Relaxed surfaces of GdCo3 (R-3m)

Miller indices refer to the conventional cell with roughly a = 5.0 Å, c = 24.4 Å. A slab's termination, or an adsorbate's site, needn't be the most stable one. Unless it was free, the lattice is the bulk crystal's, which may come from another functional.

A (0001) slab (18 Co and 6 Gd atoms, net moment 18.8 μB), relaxed in RPBE with the first 12 atoms held:
24
Lattice="5.0552 0 0 0 8.7559 0 0 0 23.6564" pbc="T T F"
Co 1.261 0.728 10.498
Co 3.795 0.728 10.498
Co 2.528 2.922 10.498
Co 1.267 5.106 10.498
Co 3.788 5.106 10.498
Co 0 7.3 10.498
Co 0 0 12.516
Co 2.528 1.459 12.472
Gd 0 2.919 12.494
Co 2.528 4.378 12.516
Co 0 5.837 12.472
Gd 2.528 7.297 12.494
Gd 0 0.07 7.73
Co 2.528 1.335 8.64
Co 0 6.089 8.579
Gd 0 3.189 8.861
Gd 2.528 7.024 8.888
Co 1.285 0.759 14.439
Co 3.77 0.759 14.439
Co 1.272 5.082 14.435
Co 3.784 5.082 14.435
Co 0 7.287 14.408
Co 2.528 2.915 14.497
Gd 0 2.918 15.936

A (0001) slab (18 Co and 6 Gd atoms, net moment 18.9 μB), relaxed in RPBE with the first 13 atoms held:
24
Lattice="5.0552 0 0 0 8.7559 0 0 0 23.6564" pbc="T T F"
Gd 0 2.918 6.47
Co 2.528 2.915 7.91
Co 1.285 0.759 7.967
Co 3.77 0.759 7.967
Co 1.272 5.082 7.971
Co 3.784 5.082 7.971
Co 0 7.287 7.998
Co 0 0 9.89
Co 2.528 1.459 9.935
Gd 0 2.919 9.913
Co 2.528 4.378 9.89
Co 0 5.837 9.935
Gd 2.528 7.297 9.913
Co 1.264 5.037 11.838
Co 3.792 5.037 11.838
Co 2.528 2.928 11.936
Co 0 7.356 11.867
Co 1.229 0.711 11.95
Co 3.826 0.711 11.95
Gd 2.528 6.932 13.501
Gd 0 3.173 13.574
Co 0 6.05 13.722
Co 2.528 1.318 13.777
Gd 0 0.018 14.669

A (0001) slab with H added as an adsorbate (18 Co, 6 Gd and 1 H atoms, net moment 19.1 μB), relaxed in RPBE with the first 13 atoms held:
25
Lattice="5.0552 0 0 0 8.7559 0 0 0 23.6564" pbc="T T F"
Gd 0 2.918 6.47
Co 2.528 2.915 7.91
Co 1.285 0.759 7.967
Co 3.77 0.759 7.967
Co 1.272 5.082 7.971
Co 3.784 5.082 7.971
Co 0 7.287 7.998
Co 0 0 9.89
Co 2.528 1.459 9.935
Gd 0 2.919 9.913
Co 2.528 4.378 9.89
Co 0 5.837 9.935
Gd 2.528 7.297 9.913
Co 1.278 5.042 11.836
Co 3.777 5.042 11.836
Co 1.236 0.735 11.942
Co 3.819 0.735 11.942
Co 0 7.379 11.865
Co 2.528 2.908 11.961
Gd 2.528 6.965 13.522
Gd 0 3.157 13.551
Co 0 6.041 13.686
Co 2.528 1.203 13.852
Gd 0 0.034 14.677
H 2.528 0.256 15.192

A (0001) slab with H added as an adsorbate (18 Co, 6 Gd and 1 H atoms, net moment 4.8 μB), relaxed in RPBE with the first 13 atoms held:
25
Lattice="5.0552 0 0 0 8.7559 0 0 0 23.6564" pbc="T T F"
Gd 0 2.918 6.47
Co 2.528 2.915 7.91
Co 1.285 0.759 7.967
Co 3.77 0.759 7.967
Co 1.272 5.082 7.971
Co 3.784 5.082 7.971
Co 0 7.287 7.998
Co 0 0 9.89
Co 2.528 1.459 9.935
Gd 0 2.919 9.913
Co 2.528 4.378 9.89
Co 0 5.837 9.935
Gd 2.528 7.297 9.913
Co 1.235 5.046 11.842
Co 3.805 5.043 11.831
Co 0.001 7.333 11.849
Co 1.233 0.693 11.945
Co 3.823 0.697 11.942
Co 2.529 2.952 11.942
Gd 0.004 3.25 13.608
Gd 2.523 6.768 13.614
Co 2.527 1.343 13.747
Co 5.041 6.097 13.812
Gd 5.046 8.741 14.6
H 4.554 6.434 15.292

A (0001) slab with N added as an adsorbate (18 Co, 6 Gd and 1 N atoms, net moment 17.8 μB), relaxed in RPBE with the first 13 atoms held:
25
Lattice="5.0552 0 0 0 8.7559 0 0 0 23.6564" pbc="T T F"
Gd 0 2.918 6.47
Co 2.528 2.915 7.91
Co 1.285 0.759 7.967
Co 3.77 0.759 7.967
Co 1.272 5.082 7.971
Co 3.784 5.082 7.971
Co 0 7.287 7.998
Co 0 0 9.89
Co 2.528 1.459 9.935
Gd 0 2.919 9.913
Co 2.528 4.378 9.89
Co 0 5.837 9.935
Gd 2.528 7.297 9.913
Co 1.271 5.039 11.839
Co 3.784 5.039 11.838
Co 1.229 0.742 11.932
Co 3.827 0.742 11.93
Co 2.527 2.928 11.926
Co 0 7.394 11.897
Gd 5.054 3.074 13.544
Co 0.001 5.953 13.636
Gd 2.529 7.002 13.567
Co 2.529 1.292 13.82
Gd 5.055 8.675 14.959
N 2.547 0.022 15.072
